Relaxed structures from a DFT study of these cases:
- (cyclopentadienyl)tris(dimethylamido)hafnium adsorbed on a full inhibitor layer of butylphosphonic acid (bound by BuPO3H2 → PC4H10O3* + ½ H2; 5.4 per nm²) on bare Cu(111)
- the reaction [C4H10O3P]* + HfCp(NMe2)3 → NMe2* + [C4H10O3P]Hf(C5H5)(NMe2)2* (HfCp(NMe2)3 = (cyclopentadienyl)tris(dimethylamido)hafnium) at a full inhibitor layer of butylphosphonic acid (bound by BuPO3H2 → PC4H10O3* + ½ H2; 5.4 per nm²) on bare Cu(111)
- the reaction HfCp(NMe2)3 → Hf(C5H5)(NMe2)2* + NMe2* (HfCp(NMe2)3 = (cyclopentadienyl)tris(dimethylamido)hafnium) at a full inhibitor layer of butylphosphonic acid (bound by BuPO3H2 → PC4H10O3* + ½ H2; 5.4 per nm²) on bare Cu(111)
- the reaction HfCp(NMe2)3 → C11H22HfN3* + H* (by C-H scission; HfCp(NMe2)3 = (cyclopentadienyl)tris(dimethylamido)hafnium) at a full inhibitor layer of butylphosphonic acid (bound by BuPO3H2 → PC4H10O3* + ½ H2; 5.4 per nm²) on bare Cu(111)
- (cyclopentadienyl)tris(dimethylamido)hafnium adsorbed on a full inhibitor layer of butylphosphonic acid (bound by BuPO3H2 → PC4H10O3* + ½ H2; 5.4 per nm²), less one molecule per cell, on bare Cu(111)
- the reaction [C4H9O3P]H* + HfCp(NMe2)3 → [C4H9O3P]Hf(C5H5)(NMe2)2* + HNMe2 (HfCp(NMe2)3 = (cyclopentadienyl)tris(dimethylamido)hafnium) at a full inhibitor layer of butylphosphonic acid (bound by BuPO3H2 → PC4H10O3* + ½ H2; 5.4 per nm²), less one molecule per cell, on bare Cu(111)
- the reaction HfCp(NMe2)3 → C11H22HfN3* + H* (by C-H scission; HfCp(NMe2)3 = (cyclopentadienyl)tris(dimethylamido)hafnium) at a full inhibitor layer of butylphosphonic acid (bound by BuPO3H2 → PC4H10O3* + ½ H2; 5.4 per nm²), less one molecule per cell, on bare Cu(111)

They can include metastable forms and reference structures, such as a clean host or a free molecule. Learned potentials proposed many of the starting structures, and made any amorphous part.

A slab (C28Cu108H70O21P7), relaxed in r2SCAN+rVV10 with the first 54 atoms held:
234
Lattice="13.0813 0 0 -6.5407 11.3288 0 0 0 27.5" pbc="T T F"
Cu 2.907 0 6
Cu 7.267 0 6
Cu 11.628 0 6
Cu 0.727 1.259 6
Cu 5.087 1.259 6
Cu 9.448 1.259 6
Cu -1.454 2.518 6
Cu 2.907 2.518 6
Cu 7.267 2.518 6
Cu 0.727 3.776 6
Cu 5.087 3.776 6
Cu 9.448 3.776 6
Cu -1.454 5.035 6
Cu 2.907 5.035 6
Cu 7.267 5.035 6
Cu -3.634 6.294 6
Cu 0.727 6.294 6
Cu 5.087 6.294 6
Cu -1.454 7.553 6
Cu 2.907 7.553 6
Cu 7.267 7.553 6
Cu -3.634 8.811 6
Cu 0.727 8.811 6
Cu 5.087 8.811 6
Cu -5.814 10.07 6
Cu -1.453 10.07 6
Cu 2.907 10.07 6
Cu 1.454 0 8.055
Cu 5.814 0 8.055
Cu 10.174 0 8.055
Cu -0.727 1.259 8.055
Cu 3.634 1.259 8.055
Cu 7.994 1.259 8.055
Cu 1.454 2.518 8.055
Cu 5.814 2.518 8.055
Cu 10.174 2.518 8.055
Cu -0.727 3.776 8.055
Cu 3.634 3.776 8.055
Cu 7.994 3.776 8.055
Cu -2.907 5.035 8.055
Cu 1.454 5.035 8.055
Cu 5.814 5.035 8.055
Cu -0.727 6.294 8.055
Cu 3.634 6.294 8.055
Cu 7.994 6.294 8.055
Cu -2.907 7.553 8.055
Cu 1.454 7.553 8.055
Cu 5.814 7.553 8.055
Cu -5.087 8.811 8.055
Cu -0.727 8.811 8.055
Cu 3.634 8.811 8.055
Cu -2.907 10.07 8.055
Cu 1.454 10.07 8.055
Cu 5.814 10.07 8.055
Cu 2.194 1.24 10.119
Cu 6.545 1.246 10.133
Cu 10.896 1.25 10.08
Cu -0.003 2.51 10.099
Cu 4.354 2.492 10.071
Cu 8.713 2.522 10.129
Cu 2.179 3.762 10.144
Cu 6.55 3.763 10.123
Cu -0.004 4.997 10.116
Cu 4.341 5.014 10.081
Cu 8.712 5.001 10.097
Cu -2.191 6.261 10.095
Cu 6.533 6.273 10.095
Cu -0.011 7.521 10.067
Cu 4.329 7.524 10.091
Cu 8.708 7.548 10.096
Cu -2.213 8.8 10.075
Cu 2.191 8.79 10.11
Cu 6.55 8.806 10.11
Cu -0.005 10.064 10.076
Cu 4.347 10.065 10.089
Cu -2.195 11.324 10.087
Cu 2.163 11.301 10.116
Cu 6.537 11.293 10.089
Cu 10.898 3.756 10.153
Cu 2.166 6.274 10.152
Cu -4.379 10.06 10.179
Cu 0.765 1.209 12.047
Cu 5.095 3.742 12.043
Cu 0.692 8.781 12.049
Cu 5.083 8.76 12.05
Cu -1.456 10.046 12.041
Cu 5.093 1.228 12.11
Cu 9.43 1.248 12.073
Cu 11.641 2.481 12.142
Cu 0.697 6.297 12.122
Cu 5.071 6.276 12.099
Cu 9.428 6.285 12.052
Cu 7.221 7.548 12.127
Cu -1.48 7.567 12.065
Cu 2.912 10.052 12.147
Cu 5.062 11.287 12.073
Cu 2.915 2.472 12.153
Cu 7.271 2.504 12.195
Cu 0.747 3.709 12.184
Cu 9.479 3.739 12.216
Cu -1.476 5.017 12.16
Cu 2.907 5.037 12.17
Cu 7.229 5.013 12.151
Cu 2.884 7.548 12.207
Cu -3.657 8.761 12.186
Cu -3.645 11.295 12.197
Cu 0.708 11.26 12.17
Cu 7.222 10.028 12.289
O 12.018 1.094 13.768
O -0.503 5.849 13.805
O 8.013 5.976 13.807
O 4.066 2.646 13.853
O -2.727 11.153 13.999
O 3.534 5.116 14.069
O 9.75 4.154 14.162
O 2.741 7.66 14.231
O -3.232 8.684 14.171
O 3.398 10.106 14.153
O 0.551 11.209 14.219
O 7.194 2.43 14.252
O 0.761 3.722 14.261
O 6.715 10.288 14.45
H 9.579 0.169 14.584
P -0.219 0.377 14.831
O 9.235 1.107 14.767
H 0.964 2.198 14.804
H 6.223 3.465 14.817
P 4.095 3.888 14.755
P 9.029 5.339 14.781
H -3.12 7.35 14.787
P 7.666 1.13 14.886
P 0.194 5.003 14.882
P -2.664 9.921 14.882
H -0.502 10.251 14.86
H 1.894 6.412 15
P 3.366 8.818 14.979
H 5.54 9.086 15.032
O 1.076 1.244 15.096
O 5.585 4.151 15.188
O -3.05 6.445 15.248
O -1.17 9.649 15.313
O 4.847 8.497 15.436
O 1.277 5.894 15.589
H -1.65 3.916 15.838
H 2.23 3.311 16.077
H 1.357 8.994 16.145
H 7.7 3.947 16.179
C -0.882 4.582 16.246
H -4.61 9.927 16.166
H 4.443 11.216 16.169
C 3.253 3.594 16.312
C 8.281 4.853 16.334
H 6.642 6.249 16.298
C 11.936 0.378 16.372
C -3.56 10.09 16.425
H -1.385 5.507 16.537
C 2.4 9.051 16.475
C 7.224 1.096 16.636
H 11.695 1.425 16.586
H 4.126 1.645 16.587
H 6.37 1.769 16.741
H 3.202 4.557 16.831
H -3.471 11.122 16.773
H 6.848 0.091 16.855
H 2.563 10.063 16.856
H 9.129 4.592 16.98
C 7.428 5.933 16.989
H 2.884 7.038 17.12
H -3.025 8.091 17.063
C 3.916 2.539 17.186
H 0.293 3.006 17.164
H 8.045 6.812 17.2
H 8.796 2.414 17.335
H 6.312 10 17.315
C -0.17 3.959 17.445
H 4.88 2.918 17.538
C -3.093 9.096 17.492
H 9.107 0.728 17.64
C 8.314 1.482 17.637
C 2.675 8.015 17.567
C 6.083 11.042 17.56
H 0.5 0.205 17.765
H 0.645 4.613 17.771
H -2.079 9.355 17.814
H 2.156 1.656 18.037
H 6.174 4.55 18.026
H 0.629 7.535 17.963
H 3.579 8.302 18.114
H 11.16 3.041 18.287
C 6.796 5.417 18.276
H 5.195 6.864 18.295
C 3.064 2.158 18.39
H -5.037 8.819 18.351
C 1.505 7.867 18.531
C -1.126 3.725 18.608
H 4.275 10.542 18.608
C -4.026 9.058 18.695
C 5.205 11.09 18.806
H 4.208 0.379 18.879
H 2.726 3.069 18.898
H -1.623 4.67 18.86
H 11.451 0.799 18.99
C 7.736 1.633 19.04
H 6.94 2.385 19.011
H 7.58 5.052 18.952
C 5.949 6.468 18.977
H 1.249 8.848 18.952
H -4.089 10.055 19.145
H 2.077 5.905 19.243
H 7.255 0.693 19.335
H -3.569 7.033 19.31
H 6.568 7.304 19.311
C 3.812 1.27 19.375
H 0.109 2.243 19.601
C 1.807 6.883 19.652
C -3.584 8.04 19.736
H 4.659 1.804 19.811
H 9.238 2.99 19.815
C -0.422 3.169 19.838
H 5.436 6.062 19.852
H 6.14 9.471 19.903
C 5.882 10.522 20.044
C 8.774 2.036 20.078
H -2.575 8.259 20.098
H 3.169 0.94 20.193
H 9.568 1.29 20.151
H 0.315 3.881 20.217
H 0.949 6.745 20.312
H 2.648 7.224 20.26
H -6.275 11.062 20.266
H -1.127 2.952 20.644
H -4.253 8.027 20.599
H 5.236 10.593 20.921
H 8.326 2.145 21.067

A slab (C39Cu108H93HfN3O21P7), relaxed in r2SCAN+rVV10 with the first 54 atoms held:
272
Lattice="13.0813 0 0 -6.5407 11.3288 0 0 0 35" pbc="T T F"
Cu 2.907 0 6
Cu 7.267 0 6
Cu 11.628 0 6
Cu 0.727 1.259 6
Cu 5.087 1.259 6
Cu 9.448 1.259 6
Cu -1.454 2.518 6
Cu 2.907 2.518 6
Cu 7.267 2.518 6
Cu 0.727 3.776 6
Cu 5.087 3.776 6
Cu 9.448 3.776 6
Cu -1.454 5.035 6
Cu 2.907 5.035 6
Cu 7.267 5.035 6
Cu -3.634 6.294 6
Cu 0.727 6.294 6
Cu 5.087 6.294 6
Cu -1.454 7.553 6
Cu 2.907 7.553 6
Cu 7.267 7.553 6
Cu -3.634 8.811 6
Cu 0.727 8.811 6
Cu 5.087 8.811 6
Cu -5.814 10.07 6
Cu -1.453 10.07 6
Cu 2.907 10.07 6
Cu 1.454 0 8.055
Cu 5.814 0 8.055
Cu 10.174 0 8.055
Cu -0.727 1.259 8.055
Cu 3.634 1.259 8.055
Cu 7.994 1.259 8.055
Cu 1.454 2.518 8.055
Cu 5.814 2.518 8.055
Cu 10.174 2.518 8.055
Cu -0.727 3.776 8.055
Cu 3.634 3.776 8.055
Cu 7.994 3.776 8.055
Cu -2.907 5.035 8.055
Cu 1.454 5.035 8.055
Cu 5.814 5.035 8.055
Cu -0.727 6.294 8.055
Cu 3.634 6.294 8.055
Cu 7.994 6.294 8.055
Cu -2.907 7.553 8.055
Cu 1.454 7.553 8.055
Cu 5.814 7.553 8.055
Cu -5.087 8.811 8.055
Cu -0.727 8.811 8.055
Cu 3.634 8.811 8.055
Cu -2.907 10.07 8.055
Cu 1.454 10.07 8.055
Cu 5.814 10.07 8.055
Cu 4.363 0.021 10.095
Cu 10.899 1.248 10.066
Cu 2.188 1.256 10.077
Cu -0.011 2.522 10.081
Cu 4.371 2.5 10.1
Cu 8.713 2.503 10.096
Cu -2.167 3.755 10.124
Cu 2.16 3.781 10.094
Cu 6.561 3.759 10.141
Cu -0.021 5.03 10.137
Cu 4.338 5.021 10.065
Cu 8.716 4.997 10.095
Cu -2.185 6.26 10.099
Cu 6.549 6.252 10.095
Cu -0.009 7.535 10.075
Cu 4.334 7.531 10.095
Cu 8.715 7.542 10.09
Cu -2.211 8.811 10.081
Cu 6.529 8.811 10.101
Cu -4.388 10.04 10.136
Cu -0.012 10.061 10.091
Cu 4.329 10.057 10.11
Cu 2.158 11.273 10.124
Cu 6.534 11.291 10.086
Cu 6.53 1.241 10.175
Cu 2.163 6.294 10.177
Cu 2.201 8.785 10.157
Cu 0.749 1.245 12.01
Cu 9.43 1.202 12.036
Cu -1.446 10.052 12.048
Cu 2.822 0.012 12.065
Cu 2.878 2.507 12.083
Cu 11.637 2.451 12.128
Cu 9.481 3.698 12.116
Cu 0.701 3.76 12.13
Cu 5.127 3.828 12.057
Cu 2.91 5.056 12.131
Cu 5.106 6.293 12.071
Cu 9.414 6.288 12.061
Cu 7.228 7.548 12.078
Cu -1.482 7.555 12.066
Cu 0.711 8.781 12.074
Cu 5.076 8.765 12.082
Cu 5.033 11.264 12.062
Cu 5.087 1.312 12.249
Cu 7.308 2.509 12.19
Cu -1.507 5.037 12.214
Cu 7.297 5.051 12.234
Cu 0.693 6.319 12.17
Cu -3.682 8.722 12.193
Cu 0.734 11.258 12.183
Cu 2.923 7.516 12.315
Cu 2.916 10.003 12.304
Cu 7.216 10.036 12.271
O -2.638 10.786 13.59
O 11.867 1.04 13.732
O 3.53 3.752 13.676
O 10.466 4.182 13.91
O -0.123 6.17 14.021
O 0.586 3.748 14.145
O 8.238 5.375 14.084
O 7.615 2.44 14.194
O 0.58 11.246 14.192
O 4.852 1.703 14.278
O 6.855 10.381 14.321
O 3.242 7.411 14.43
O -3.236 8.507 14.353
O 3.389 9.903 14.407
H 7.257 7.795 14.492
H 0.85 2.381 14.59
P -0.187 0.429 14.702
H 6.458 3.53 14.709
H 5.503 7.892 14.737
O 1.06 1.391 14.767
P 4.379 3.048 14.757
P 9.507 4.971 14.823
P -2.627 9.835 14.779
H -0.481 10.3 14.803
P 7.71 1.113 14.949
P 0.507 5.089 14.888
H 2.43 6.307 14.897
H -2.957 7.107 14.915
H 3.005 11.235 14.918
O 5.635 3.973 15.062
C 6.432 7.543 15.168
H 0.79 8.435 15.171
O -1.14 9.65 15.22
O 9.216 0.823 15.262
H 6.402 6.463 15.277
P 3.135 8.68 15.314
O 1.922 5.534 15.366
O -2.853 6.232 15.407
H 2.552 2.322 16
C 1.466 8.759 15.966
H 3.175 0.322 16.058
H 4.252 5.863 16.143
H -4.346 8.169 16.078
H 1.261 9.817 16.135
H -4.51 10.335 16.125
H 9.751 3.059 16.21
H -1.223 4.149 16.178
C -3.449 10.571 16.201
C 12.117 0.465 16.318
H 11.51 1.376 16.314
C 3.39 2.978 16.252
H 8.131 3.69 16.258
H 2.972 3.977 16.35
C 9.179 3.986 16.32
H 6.609 9.192 16.261
H 5.891 0.801 16.379
C -0.409 4.837 16.415
H 4.87 10.96 16.362
C 6.851 1.299 16.524
N 6.671 8.195 16.477
O 4.081 8.673 16.53
H 6.614 2.36 16.628
H -0.868 5.803 16.635
C 8.052 7.903 16.873
H 8.141 6.835 17.026
H 6.676 5.246 17.05
H 1.255 6.92 17.052
C 4.525 5.759 17.179
C 1.216 7.988 17.256
H 0.725 1.254 17.389
H -0.923 7.83 17.356
C -0.029 0.472 17.519
H 4.334 1.503 17.519
H 0.695 3.31 17.473
H -2.67 9.058 17.546
C -2.821 10.141 17.53
C 4.042 2.553 17.564
C 0.413 4.356 17.609
H 1.348 4.912 17.631
H -1.817 10.569 17.573
H -6.014 10.861 17.588
H 4.953 3.129 17.723
C 9.446 4.632 17.682
H -2.656 5.107 17.7
C 5.819 5.461 17.666
C 7.526 0.806 17.797
H -4.788 8.419 17.793
H -0.307 9.391 17.788
H 1.059 11.049 17.77
H 8.551 1.179 17.853
H 8.73 5.433 17.859
C -0.117 8.325 17.907
H 2.023 8.198 17.957
H 3.18 10.353 17.953
Hf 5.165 7.865 18.249
C 3.683 5.946 18.296
H 2.647 6.227 18.27
H 11.489 1.424 18.631
H 2.219 2.158 18.63
H 2.756 0.299 18.738
H 10.052 2.829 18.676
H 2.773 3.803 18.732
C 12.272 0.678 18.81
C 3.115 2.772 18.753
H 8.343 3.163 18.778
C 9.325 3.635 18.826
H -4.551 10.066 18.828
C -3.575 10.559 18.784
C -0.314 4.55 18.941
H -0.892 5.476 18.877
H 5.73 0.785 18.953
C 6.722 1.234 19.021
H 6.545 2.313 18.967
C 3.016 10.081 18.994
H 5.213 11.077 19.044
H -1.046 3.751 19.084
C 5.769 5.455 19.073
H 1.951 9.86 19.129
H 8.017 6.756 19.231
C -0.163 7.963 19.389
N 3.832 8.962 19.379
C 4.455 5.771 19.466
H 0.455 7.092 19.601
H 3.223 10.965 19.615
H 6.588 5.25 19.741
H -1.174 7.736 19.732
N 6.647 8.312 19.687
H 0.463 2.098 19.8
C 0.036 1.118 19.991
H 1.365 5.4 20.036
C 7.795 7.482 20.006
H 0.216 8.779 20.009
H -1.801 10.682 20.044
C 3.745 2.496 20.11
C -2.799 10.237 20.055
H 0.86 0.431 20.178
H 4.05 1.456 20.221
C 9.511 4.256 20.206
C 0.589 4.644 20.168
H -4.381 8.086 20.153
H -2.662 9.162 20.172
H 4.628 3.119 20.261
H -2.662 4.858 20.259
C 7.328 0.902 20.376
H 1.101 3.711 20.391
H 8.333 1.32 20.475
H 8.676 4.909 20.462
H 4.094 5.839 20.481
H 0.861 11.154 20.538
C 3.506 8.607 20.75
H 5.713 9.945 20.65
H 2.492 8.183 20.823
C 6.525 9.242 20.797
H -0.558 1.184 20.906
H 3.043 2.717 20.918
H 7.637 6.932 20.949
H -5.626 9.809 20.94
H -3.318 10.602 20.944
H 9.574 3.488 20.979
H 0.007 4.918 21.052
H 6.713 1.317 21.178
H 4.212 7.887 21.16
H 3.531 9.491 21.404
H 6.35 8.706 21.746

A slab (C37Cu108H86HfN2O21P7), relaxed in r2SCAN+rVV10 with the first 54 atoms held:
262
Lattice="13.0813 0 0 -6.5407 11.3288 0 0 0 35" pbc="T T F"
Cu 2.907 0 6
Cu 7.267 0 6
Cu 11.628 0 6
Cu 0.727 1.259 6
Cu 5.087 1.259 6
Cu 9.448 1.259 6
Cu -1.454 2.518 6
Cu 2.907 2.518 6
Cu 7.267 2.518 6
Cu 0.727 3.776 6
Cu 5.087 3.776 6
Cu 9.448 3.776 6
Cu -1.454 5.035 6
Cu 2.907 5.035 6
Cu 7.267 5.035 6
Cu -3.634 6.294 6
Cu 0.727 6.294 6
Cu 5.087 6.294 6
Cu -1.454 7.553 6
Cu 2.907 7.553 6
Cu 7.267 7.553 6
Cu -3.634 8.811 6
Cu 0.727 8.811 6
Cu 5.087 8.811 6
Cu -5.814 10.07 6
Cu -1.453 10.07 6
Cu 2.907 10.07 6
Cu 1.454 0 8.055
Cu 5.814 0 8.055
Cu 10.174 0 8.055
Cu -0.727 1.259 8.055
Cu 3.634 1.259 8.055
Cu 7.994 1.259 8.055
Cu 1.454 2.518 8.055
Cu 5.814 2.518 8.055
Cu 10.174 2.518 8.055
Cu -0.727 3.776 8.055
Cu 3.634 3.776 8.055
Cu 7.994 3.776 8.055
Cu -2.907 5.035 8.055
Cu 1.454 5.035 8.055
Cu 5.814 5.035 8.055
Cu -0.727 6.294 8.055
Cu 3.634 6.294 8.055
Cu 7.994 6.294 8.055
Cu -2.907 7.553 8.055
Cu 1.454 7.553 8.055
Cu 5.814 7.553 8.055
Cu -5.087 8.811 8.055
Cu -0.727 8.811 8.055
Cu 3.634 8.811 8.055
Cu -2.907 10.07 8.055
Cu 1.454 10.07 8.055
Cu 5.814 10.07 8.055
Cu 4.366 0.025 10.102
Cu 2.192 1.25 10.087
Cu 10.888 1.25 10.066
Cu -0.013 2.51 10.086
Cu 4.371 2.5 10.099
Cu 8.712 2.51 10.113
Cu 2.162 3.773 10.093
Cu 10.908 3.757 10.134
Cu -0.01 5.02 10.111
Cu 4.344 5.022 10.066
Cu 8.705 4.997 10.095
Cu 6.547 6.249 10.1
Cu -2.177 6.267 10.074
Cu -0.011 7.537 10.067
Cu 4.34 7.535 10.097
Cu 8.708 7.546 10.08
Cu -2.214 8.815 10.085
Cu 2.198 8.785 10.142
Cu 6.53 8.809 10.108
Cu -4.389 10.045 10.148
Cu -0.016 10.064 10.09
Cu 4.335 10.052 10.105
Cu 2.16 11.279 10.129
Cu 6.534 11.293 10.09
Cu 6.535 1.244 10.183
Cu 6.564 3.754 10.156
Cu 2.168 6.289 10.156
Cu 0.763 1.236 12.031
Cu 9.434 6.281 12.018
Cu 5.023 11.275 12.044
Cu 2.847 -0.001 12.094
Cu 9.416 1.217 12.056
Cu 2.881 2.509 12.088
Cu 11.629 2.459 12.134
Cu 0.696 3.75 12.126
Cu 9.481 3.744 12.144
Cu 5.115 3.827 12.057
Cu 2.897 5.056 12.12
Cu 0.71 6.317 12.134
Cu 5.095 6.299 12.08
Cu 7.232 7.531 12.09
Cu -1.479 7.569 12.062
Cu 0.71 8.774 12.065
Cu 5.078 8.761 12.102
Cu -1.459 10.059 12.059
Cu 7.299 2.509 12.229
Cu -1.483 5.055 12.161
Cu -3.695 8.708 12.185
Cu 0.727 11.242 12.179
Cu 5.086 1.324 12.259
Cu 7.277 5.065 12.262
Cu 2.913 7.507 12.284
Cu 2.914 9.993 12.269
Cu 7.208 10.03 12.271
O 11.729 1.019 13.746
O 3.515 3.818 13.674
O -2.614 10.797 13.661
O -0.369 6.075 13.897
O 9.978 4.207 14.005
O 7.711 2.25 14.164
O 0.483 3.722 14.159
O 0.549 11.096 14.177
O 4.939 1.85 14.255
O 7.614 5.157 14.297
O -3.383 8.484 14.275
O 6.726 10.335 14.265
O 3.255 7.279 14.445
O 3.472 9.786 14.377
O 0.991 1.324 14.629
H 0.776 2.316 14.551
P 12.794 0.384 14.664
P 4.342 3.127 14.785
H 6.21 4.412 14.837
P 0.283 5.072 14.849
P -2.683 9.743 14.764
H -0.528 10.082 14.79
P 8.984 4.9 14.937
H 2.262 6.24 14.885
H -3.444 7.062 14.913
P 7.678 0.96 14.952
H 2.998 11.128 14.956
O -1.198 9.431 15.176
H 0.821 8.307 15.286
P 3.178 8.574 15.262
O 9.139 0.607 15.418
O 5.405 4.139 15.364
O 1.638 5.614 15.405
O -3.456 6.229 15.472
H 2.53 2.121 15.868
H 6.692 8.461 15.889
H -1.532 4.196 16.049
C 1.538 8.726 15.998
H 3.141 0.18 16.12
H 1.322 9.791 16.067
H -4.544 10.178 16.143
C 3.251 2.875 16.187
C -3.484 10.424 16.215
C 12.099 0.498 16.308
H 11.664 1.506 16.343
H 2.691 3.806 16.279
C -0.706 4.856 16.326
H 7.061 6.786 16.316
H 4.714 11.136 16.348
H 5.862 0.511 16.374
H 9.481 3.094 16.403
H 7.791 3.534 16.442
C 6.758 1.124 16.5
C 8.8 3.949 16.47
H -1.148 5.833 16.54
H 8.284 8.023 16.514
O 4.142 8.55 16.505
H 6.397 2.151 16.555
C 7.215 7.832 16.613
H 3.605 5.583 16.772
H 0.894 0.799 17.338
H 1.545 7.004 17.263
H 0.394 3.3 17.354
C 1.385 8.076 17.362
C -0.051 0.267 17.486
H 4.236 1.47 17.498
C 3.885 2.502 17.526
C 0.063 4.329 17.535
H 6.129 5.199 17.509
H -0.751 7.872 17.455
H -2.821 8.852 17.547
C -2.856 9.948 17.523
H -1.814 10.268 17.539
H 6.726 10.531 17.561
H 4.763 3.122 17.703
H 0.973 4.918 17.665
C 7.477 0.755 17.796
C 9.002 4.723 17.771
H 9.988 5.189 17.781
H 8.293 5.55 17.808
C 3.982 5.671 17.778
H 1.232 11.03 17.779
H 8.408 1.321 17.885
N 6.781 8.137 17.979
C 0.05 8.334 18.04
H 2.166 8.458 18.034
H -0.153 9.407 18.022
C 5.325 5.481 18.17
Hf 4.799 7.905 18.301
H 2.058 2.026 18.563
H 2.512 3.702 18.634
H -4.307 8.04 18.633
H 2.978 0.243 18.707
H -0.883 1.811 18.714
C 2.916 2.694 18.687
H -1.625 3.729 18.719
H -4.616 10.194 18.718
H 11.362 0.285 18.813
C 12.359 0.731 18.773
C -0.765 4.397 18.812
C -3.567 10.483 18.753
H 5.65 0.454 18.877
H 9.472 2.95 18.889
H -1.185 5.405 18.896
C 3.245 6.031 18.936
C 6.577 1.023 18.995
H 6.271 2.073 18.976
H 7.803 3.447 19.016
C 8.829 3.831 18.997
H 2.194 6.246 18.991
C 7.766 7.831 18.995
H 2.922 10.273 19.035
H 7.764 6.781 19.301
C 0.025 7.846 19.481
C 5.413 5.732 19.561
H 0.254 6.782 19.551
H -0.952 7.998 19.94
H 7.601 8.434 19.893
N 4.435 9.103 19.929
C 0.036 0.383 20.044
H 0.408 3.047 20.045
C 4.128 6.064 20.029
C 3.327 10.022 20.019
H 1.027 0.841 20.066
C 3.547 2.497 20.059
C 0.011 4.061 20.077
H 0.764 8.378 20.086
C -2.95 10.03 20.067
H -1.9 10.326 20.144
H 6.707 10.631 20.121
H 3.93 1.484 20.198
H 4.38 3.19 20.196
H 0.862 4.732 20.217
H 6.304 5.667 20.166
H -2.99 8.943 20.173
C 7.195 0.701 20.344
C 9.141 4.509 20.326
H 10.142 4.944 20.326
H 8.154 1.209 20.473
H 8.442 5.318 20.545
H 0.828 10.958 20.453
H 3.622 10.968 20.497
H 2.507 9.605 20.626
H 12.577 0.722 20.931
H 2.822 2.691 20.854
H -3.48 10.463 20.919
H -0.626 4.141 20.961
H 3.864 6.317 21.044
H 6.538 1.012 21.16
H 9.085 3.797 21.152
H 5.776 8.122 21.233
C 4.954 8.841 21.256
H 5.334 9.761 21.72
H 4.175 8.44 21.925
